Relaxed surfaces of CaRhO3 (I4/m)

Miller indices refer to the conventional cell with roughly a = 12.2 Å, c = 3.1 Å. A slab's termination, or an adsorbate's site, needn't be the most stable one. Unless it was free, the lattice is the bulk crystal's, which may come from another functional.

A (110) slab (8 Ca, 24 O and 8 Rh atoms, net moment 7.6 μB), relaxed in r2SCAN:
40
Lattice="3.1294 0 0 1.5647 8.5931 0 0 0 32.0739" pbc="T T F"
O 1.565 7.624 7.694
Rh 3.129 6.541 8.251
O 3.129 2.794 8.514
O 1.565 5.351 8.621
Ca 3.129 0.607 9.417
Rh 1.565 3.529 9.476
O 3.129 7.438 9.972
O 1.565 1.841 10.595
O 3.129 4.242 10.555
Ca 1.565 6.041 11.221
Ca 3.129 2.51 12.286
O 1.565 4.348 12.838
O 3.129 6.741 12.899
O 1.565 1.178 13.577
Rh 3.129 5.031 13.925
Ca 1.565 8.06 14.191
O 3.129 3.246 14.744
O 1.565 5.611 14.985
Rh 1.565 2.167 15.302
O 3.129 1.086 15.969
O 3.129 7.507 16.105
Rh 1.565 6.426 16.772
O 1.565 2.982 17.089
O 3.129 5.348 17.33
Ca 1.565 0.533 17.883
Rh 3.129 3.563 18.149
O 1.565 7.415 18.497
O 3.129 1.853 19.175
O 1.565 4.245 19.236
Ca 3.129 6.083 19.788
Ca 1.565 2.552 20.853
O 3.129 4.351 21.519
O 1.565 6.753 21.478
O 3.129 1.155 22.102
Rh 1.565 5.064 22.598
Ca 3.129 7.987 22.657
O 1.565 3.242 23.453
O 3.129 5.799 23.56
Rh 3.129 2.052 23.822
O 1.565 0.969 24.38

A (301) slab (20 Ca, 60 O and 20 Rh atoms, net moment 15.7 μB), relaxed in r2SCAN:
100
Lattice="9.7916 0 0 2.2504 9.5295 0 0 0 27.2733" pbc="T T F"
O 3.266 3.119 7.612
O 8.644 4.729 7.643
O 11.009 6.037 7.69
O 5.841 4.366 7.766
Rh 7.402 3.401 8.19
Ca 1.092 3.622 8.201
O 8.866 2.096 8.373
O 6.078 1.855 8.596
Rh 4.216 4.354 8.647
Ca 7.513 0.173 8.667
Ca 3.788 1.112 8.694
Rh 9.456 6.123 8.709
O 7.479 8.726 8.777
O 4.654 8.698 8.952
Ca 2.818 7.132 9.108
Rh 6.144 7.493 9.322
O 2.481 4.769 9.723
O 4.835 5.997 9.732
O 7.711 6.339 9.725
O 10.311 7.627 9.741
O 1.798 2.035 9.951
O 7.179 3.55 10.096
O 4.38 3.238 10.229
O 9.592 4.814 10.154
Rh 5.918 2.099 10.585
Ca 9.347 2.337 10.749
O 7.43 0.839 10.87
O 4.587 0.668 11.032
Ca 8.394 8.356 11.096
Ca 2.163 0.016 11.198
Rh 2.655 3.361 11.162
Rh 7.881 5.017 11.182
O 5.927 7.663 11.257
O 3.112 7.508 11.405
Ca 11.04 6.046 11.584
Rh 4.617 6.228 11.744
O 0.956 3.59 12.191
O 6.189 5.137 12.189
O 3.358 4.813 12.292
O 0.276 0.819 12.44
O 8.772 6.352 12.353
O 5.68 2.342 12.539
O 2.845 2.02 12.614
O 8.09 3.578 12.595
Rh 4.418 0.907 13.04
Ca 7.821 1.149 13.231
O 8.174 9.169 13.35
O 5.336 9.004 13.513
Rh 1.154 2.165 13.626
Rh 6.387 3.803 13.648
Ca 6.872 7.171 13.609
Ca 2.92 8.326 13.664
O 4.455 6.493 13.761
O 1.618 6.328 13.923
Ca 9.512 4.819 14.042
Rh 3.123 5.061 14.233
O 9.243 2.39 14.678
O 1.862 3.626 14.735
O 4.696 3.948 14.659
O 7.265 5.148 14.834
O 10.811 9.145 14.92
O 4.183 1.154 14.981
O 1.352 0.831 15.084
O 6.586 2.378 15.082
Rh 5.174 9.27 15.529
Ca 8.543 9.451 15.689
O 6.679 7.99 15.868
O 3.864 7.834 16.017
Rh 9.452 0.951 16.091
Rh 4.886 2.607 16.111
Ca 5.379 5.951 16.075
O 2.954 5.3 16.241
Ca 11.189 7.141 16.177
O 9.903 5.129 16.403
Ca 7.986 3.631 16.524
Rh 1.623 3.868 16.688
O 3.162 2.729 17.044
O 7.741 1.154 17.12
O 10.154 2.418 17.177
O 5.743 3.933 17.322
O 9.273 7.87 17.533
O 11.872 9.159 17.548
O 4.956 9.501 17.541
O 5.06 1.198 17.55
Rh 3.648 8.004 17.952
Ca 6.974 8.365 18.165
O 5.137 6.799 18.321
O 2.313 6.772 18.496
Rh 3.326 1.614 18.627
Ca 3.753 4.856 18.579
Ca 9.82 5.794 18.606
Rh 10.127 9.374 18.564
O 1.464 4.113 18.677
O 8.467 3.872 18.9
Ca 6.449 2.346 19.072
Rh 9.931 2.567 19.083
O 1.701 1.601 19.507
O 8.689 1.239 19.631
O 8.575 9.46 19.583
O 4.275 2.848 19.661

A (100) slab (8 Ca, 24 O and 8 Rh atoms, net moment 6.5 μB), relaxed in r2SCAN:
40
Lattice="3.1294 0 0 0 12.1525 0 0 0 25.7203" pbc="T T F"
O 0 9.923 7.489
O 1.565 2.584 7.601
O 0 6.502 7.943
Rh 1.565 11.136 7.86
Ca 1.565 4.913 8.023
O 0 0.196 8.051
Ca 1.565 8.088 8.431
Rh 0 2.074 8.725
O 0 3.907 9.487
O 1.565 10.44 9.622
O 1.565 1.609 9.877
O 0 8.205 10.339
Rh 0 10.116 10.785
Ca 1.565 3.935 11.278
O 0 11.975 11.415
Rh 1.565 0.978 11.753
O 0 5.597 12.04
Ca 1.565 7.423 11.959
O 1.565 9.838 12.029
O 0 2.214 12.063
O 1.565 0.479 13.681
O 1.565 3.862 13.657
O 0 8.391 13.691
Ca 0 10.806 13.761
Rh 0 5.099 13.968
O 1.565 6.254 14.305
Ca 0 2.141 14.443
Rh 1.565 8.113 14.935
O 1.565 10.023 15.382
O 0 4.467 15.843
O 0 7.788 16.098
O 1.565 2.169 16.234
Rh 1.565 4.002 16.995
Ca 0 10.141 17.289
Ca 0 1.163 17.698
O 1.565 5.88 17.669
O 1.565 11.727 17.777
Rh 0 7.092 17.86
O 0 3.493 18.119
O 1.565 8.306 18.232

A (321) slab (20 Ca, 60 O and 20 Rh atoms, net moment 19.7 μB), relaxed in r2SCAN:
100
Lattice="8.7344 0 0 -1.4015 11.5362 0 0 0 27.3178" pbc="T T F"
O 3.422 8.024 7.58
O 4.917 5.813 7.857
Rh 2.155 9.181 8.314
Rh 5.199 7.558 8.43
Ca 1.367 1.445 8.621
O 0.818 10.668 8.648
O 5.594 9.419 8.766
O 8.176 2.836 9.015
O 2.305 3.626 9.008
Ca 2.766 5.928 8.975
Ca 6.627 4.693 9.162
O 1.18 7.839 9.157
O 3.745 1.33 9.333
O 6.897 7.013 9.262
O 8.465 0.12 9.52
Ca -0.884 9.17 9.523
O 3.014 10.171 9.709
Rh 3.954 3.111 9.903
Rh 7.26 1.458 10.038
O 4.279 7.739 10.116
O 4.425 5.07 10.367
Rh 1.613 11.389 10.39
O 5.821 2.801 10.554
Rh 4.717 9.646 10.562
Ca 0.806 3.627 10.828
O 1.645 1.212 10.979
O 6.395 0.015 11.078
O 1.819 5.74 11.234
O 7.588 4.906 11.283
Ca 6.046 6.724 11.444
Ca 2.125 8.082 11.375
O 0.631 9.94 11.373
O 6.376 9.089 11.483
O 7.923 2.133 11.742
O 3.271 3.318 11.692
Ca -1.333 11.195 11.925
O 3.768 0.56 12.078
Rh 3.508 5.221 12.161
Rh 6.579 3.51 12.298
O 3.735 9.807 12.335
Rh 2.428 1.867 12.706
O 3.866 7.127 12.669
Rh 5.528 0.168 12.853
O 5.27 4.837 12.928
Ca 0.249 5.666 13.089
O 1.071 3.264 13.267
O 5.792 2.06 13.366
O 7.019 6.952 13.604
O 1.233 7.807 13.553
Ca 1.607 10.17 13.615
O 1.435 0.476 13.714
Ca 5.445 8.794 13.703
O 5.819 11.158 13.765
O 2.662 5.368 13.952
O 7.383 4.164 14.051
Ca 8.206 1.762 14.229
O 3.184 2.59 14.39
Rh 2.927 7.26 14.465
O 4.588 0.301 14.649
Rh 6.026 5.561 14.612
Rh 1.875 3.918 15.02
O 3.318 9.158 14.982
Rh 4.946 2.207 15.157
O 4.686 6.868 15.24
Ca -0.349 7.769 15.393
O 5.183 4.11 15.625
O 0.531 5.295 15.576
O 0.677 9.875 15.835
Ca 2.408 0.704 15.873
O 6.421 9.024 15.945
Ca 4.927 10.882 15.942
O 0.866 2.521 16.035
O 6.635 1.688 16.084
O 2.059 7.413 16.24
O 6.809 6.216 16.339
Ca 7.648 3.801 16.49
O 2.633 4.626 16.764
Rh 2.336 9.318 16.756
Rh 5.439 7.575 16.928
O 4.029 2.358 16.951
O 2.773 11.225 17.202
Rh 1.194 5.97 17.28
Rh 4.5 4.317 17.415
O 4.038 8.793 17.609
O -0.011 7.308 17.798
Ca -0.798 9.795 17.795
O 4.709 6.098 17.985
O 1.557 0.415 18.056
Ca 1.827 2.735 18.156
O 5.873 11.126 18.161
Ca 5.688 1.5 18.343
O 6.149 3.802 18.31
O 0.278 4.592 18.303
O 1.458 9.545 18.552
Ca 7.087 5.983 18.697
O 6.234 8.296 18.67
Rh 1.853 11.406 18.888
Rh 4.898 9.783 19.004
O 3.537 1.615 19.461
O 3.63 10.94 19.737

A (141) slab (20 Ca, 60 O and 20 Rh atoms, net moment 20 μB), relaxed in r2SCAN:
100
Lattice="9.7916 0 0 3.7506 10.9992 0 0 0 25.3818" pbc="T T F"
O 5.83 2.197 7.888
O 10.357 7.532 7.929
Rh 11.968 8.51 7.982
O 3.286 6.864 8.128
Ca 8.232 8.108 8.125
O 0.392 0.87 8.287
O 3.196 1.198 8.291
Ca 11.175 5.385 8.276
O 6.473 6.394 8.316
O 3.887 9.247 8.3
Rh 5.182 7.845 8.429
O 8.96 10.419 8.392
Rh 1.671 2.245 8.523
O 9.928 3.504 8.473
O 11.567 10.33 8.51
Ca 7.994 1.969 8.617
O 2.976 3.87 8.577
Ca 5.299 4.291 8.561
O 6.439 9.264 8.558
Rh 4.901 1.101 9.136
Rh 13.285 10.653 9.612
O 7.248 3.867 9.928
O 6.582 1.119 10.311
O 4.683 2.767 10.338
Ca 10.045 9.705 10.316
O 1.879 2.478 10.425
O 5.314 7.988 10.367
O 8.183 8.145 10.437
Ca 3.003 7.182 10.539
Rh 6.662 9.495 10.525
Rh 3.135 3.979 10.587
O 11.383 5.321 10.591
O 4.157 0.002 10.695
O 4.483 5.445 10.694
Ca 6.849 6.107 10.69
O 5.133 10.695 10.706
O 9.233 1.272 10.764
Ca 9.48 3.744 10.813
O 12.385 9.488 11.03
Rh 6.375 2.834 11.394
Rh 1.16 1.294 11.834
O 8.745 5.609 12.098
Ca 7.845 0.373 12.414
O 8.073 2.853 12.507
O 6.197 4.465 12.515
O 6.835 9.693 12.55
O 3.39 4.137 12.551
Ca 4.446 9.01 12.56
O 9.663 9.894 12.59
Rh 4.391 0.216 12.65
Rh 4.651 5.64 12.731
O 5.652 1.72 12.831
O 3.13 6.962 12.792
O 5.957 7.163 12.832
Ca 8.346 7.845 12.822
O 2.845 1.391 12.867
O 10.76 3.003 12.875
Ca 10.988 5.484 12.968
O 0.297 0.248 13.284
Rh 7.882 4.562 13.548
Rh 2.667 3.022 13.988
O 10.199 7.368 14.352
Ca 9.354 2.112 14.568
O 9.6 4.584 14.618
O 4.559 0.411 14.688
O 4.885 5.854 14.686
O 7.659 6.16 14.676
Ca 5.943 10.748 14.691
O 7.45 0.535 14.791
Rh 5.907 1.877 14.794
Ca 9.789 9.673 14.843
Rh 6.13 7.361 14.857
O 4.609 8.711 14.945
O 4.358 3.089 15.044
O 7.163 3.378 14.957
O 7.479 8.867 15.015
O 2.459 4.737 15.071
Ca 2.747 7.15 15.066
O 1.794 1.989 15.454
Rh 9.299 6.202 15.77
Rh 4.141 4.756 16.245
Ca 3.743 1.565 16.821
O 6.066 1.986 16.805
Ca 10.839 3.888 16.765
O 6.353 7.592 16.824
O 8.906 2.353 16.909
Rh 7.37 3.611 16.858
O 11.017 6.525 16.871
O 3.832 6.436 16.99
Rh 7.61 9.01 16.953
Ca 7.658 0.471 17.106
O 5.846 4.658 17.091
O 8.65 4.986 17.095
O 8.905 7.609 17.082
O 6.319 10.462 17.066
Ca 4.56 8.748 17.256
O 9.506 9.992 17.254
Rh 10.616 8.345 17.4
O 3.212 3.659 17.494
O 12.227 9.323 17.453

A (211) slab (16 Ca, 48 O and 16 Rh atoms, net moment 15.6 μB), relaxed in r2SCAN:
80
Lattice="8.7344 0 0 -0.8409 9.7555 0 0 0 26.0764" pbc="T T F"
Ca 1.32 3.307 7.725
O 4.921 7.523 7.848
O 8.42 1.745 8.046
O 4.397 0.057 8.08
O 3.711 2.849 8.244
O 8.163 4.464 8.365
O 2.288 5.205 8.533
Rh 5.241 9.09 8.794
Ca 6.592 6.149 8.891
Rh 3.163 1.121 9.003
Rh 7.248 2.838 8.987
Ca 2.796 7.448 8.991
Rh 3.94 4.462 9.252
O 6.882 8.344 9.518
O 1.386 9.272 9.592
O 6.434 1.143 9.653
O 1.653 2.335 9.833
O 5.795 3.976 9.834
Ca 0.151 0.509 10.11
O 4.42 6.242 10.173
Ca 0.786 4.79 10.332
O 4.343 8.924 10.508
O 3.828 1.529 10.76
O 7.919 3.099 10.798
O 3.243 4.241 11.035
O 7.566 5.894 11.045
O 1.815 6.711 11.188
Rh 5.565 0.896 11.425
Ca 6.037 7.61 11.606
Rh 2.423 2.579 11.665
Rh 6.576 4.29 11.672
Ca 2.159 8.953 11.804
Rh 3.496 5.975 11.943
O 7.224 0.128 12.172
O 1.456 0.966 12.276
O 5.822 2.61 12.371
O 1.071 3.783 12.555
O 5.258 5.414 12.605
O 3.865 7.698 12.877
Ca 8.229 2.054 13.043
Ca 0.225 6.244 13.034
O 4.589 0.6 13.2
O 3.196 2.884 13.471
O 7.383 4.515 13.521
O 2.632 5.688 13.706
O 6.998 7.332 13.801
O 1.23 8.17 13.905
Rh 4.958 2.323 14.133
Ca 5.454 9.1 14.272
Rh 1.878 4.008 14.404
Rh 6.032 5.719 14.411
Ca 2.417 0.688 14.471
Rh 2.889 7.402 14.652
O 6.639 1.587 14.888
O 0.888 2.404 15.032
O 5.211 4.057 15.042
O 0.536 5.199 15.278
O 4.626 6.769 15.316
O 3.27 9.129 15.569
Ca 7.668 3.508 15.744
O 4.034 2.056 15.904
Ca -0.432 7.789 15.966
O 2.659 4.322 16.242
O 6.801 5.963 16.243
O 2.02 7.155 16.424
O 6.227 8.782 16.484
O 0.731 9.71 16.559
Rh 4.514 3.836 16.825
Ca 5.658 0.85 17.086
Rh 1.206 5.46 17.09
Rh 5.291 7.177 17.073
Ca 1.862 2.149 17.185
Rh 2.372 8.964 17.283
O 6.166 3.093 17.543
O 0.291 3.834 17.711
O 4.743 5.449 17.832
O 0.034 6.553 18.031
O 4.057 8.241 17.997
O 3.533 0.775 18.228
Ca 7.135 4.991 18.352

A (411) slab (20 Ca, 60 O and 20 Rh atoms, net moment 15.8 μB), relaxed in r2SCAN:
100
Lattice="9.7916 0 0 -3.7506 10.9992 0 0 0 27.1965" pbc="T T F"
O 1.699 6.458 7.633
Ca 1.68 8.672 7.992
O 3.399 4.246 8.293
O 4.263 1.646 8.695
Rh 3.096 5.992 8.84
Ca -0.195 5.653 8.872
O 7.442 6.454 8.982
O 2.19 10.653 9.042
Rh 2.714 2.66 9.067
O 0.937 3.65 9.256
O 7.984 3.839 9.404
O 3.044 7.962 9.468
O 0.131 8.165 9.572
O 1.781 1.015 9.675
Ca -0.37 1.921 9.742
Rh 6.506 5.002 9.697
Rh 5.83 1.423 9.808
O 4.71 5.907 9.977
Ca -0.106 10.516 9.971
O 1.853 5.943 10.346
O 5.696 3.322 10.458
Ca 3.858 9.691 10.788
O 7.512 1.095 10.879
O 2.839 3.323 10.86
Rh 1.62 7.816 10.929
Ca -1.774 7.576 10.958
Rh 1.145 4.307 11.152
O 5.779 8.352 11.158
O 4.618 1.3 11.342
O -0.552 5.344 11.374
O 6.607 5.682 11.527
O 1.461 9.704 11.567
O 0.249 2.661 11.848
Rh 4.904 6.728 11.761
O -1.401 9.82 11.794
Ca 7.813 3.451 11.851
Rh 4.439 3.199 11.98
Ca 2.124 1.186 12.106
O 3.19 7.676 12.11
O 0.333 7.662 12.425
O 4.196 5.063 12.606
Ca 6.183 0.503 12.967
O 1.345 5.037 12.974
Rh 0.11 9.517 13.066
O 5.968 2.9 13.233
Ca 6.517 9.239 13.192
O 4.266 10.045 13.204
Rh -0.352 6.021 13.265
O 3.076 3.009 13.506
O -2.049 7.068 13.511
O 3.715 0.42 13.691
O 5.089 7.36 13.685
Rh 3.393 8.407 13.932
O 0.823 0.529 13.964
O -1.225 4.382 13.993
Ca 6.315 5.189 14.005
Rh 2.931 4.911 14.13
Ca 0.608 2.926 14.229
O 1.696 9.391 14.222
O -1.156 9.364 14.591
O 2.707 6.766 14.771
Ca 4.667 2.243 15.091
O -0.15 6.752 15.087
Rh 2.352 0.23 15.216
O 6.542 0.768 15.348
Ca 5.019 10.977 15.345
O 4.441 4.608 15.402
Rh -1.864 7.7 15.436
O 1.579 4.724 15.629
O 6.225 8.746 15.67
O 3.593 9.084 15.822
O 2.173 2.129 15.854
O 7.053 6.076 16.038
Rh 1.896 10.12 16.044
Ca 4.814 6.852 16.239
O 3.952 0.106 16.337
O -0.721 2.334 16.318
Rh 1.42 6.612 16.268
Ca -0.817 4.737 16.409
O 1.095 0.107 16.738
O 1.188 8.485 16.85
Ca 3.147 3.911 17.226
O -1.67 8.521 17.219
Rh 0.961 2.005 17.389
Ca 7.162 1.508 17.455
O 5.01 2.414 17.522
Rh 6.326 9.426 17.5
O 2.909 6.263 17.624
O -0.003 6.466 17.729
O 4.848 10.589 17.793
O 2.103 10.778 17.94
Rh 4.077 0.769 18.13
O 0.851 3.775 18.154
O 5.39 7.974 18.214
Ca 3.235 8.775 18.325
Rh -0.055 8.436 18.357
O 2.528 1.783 18.501
O -0.359 10.181 18.904
Ca 1.36 5.756 19.205
O 1.341 7.97 19.563
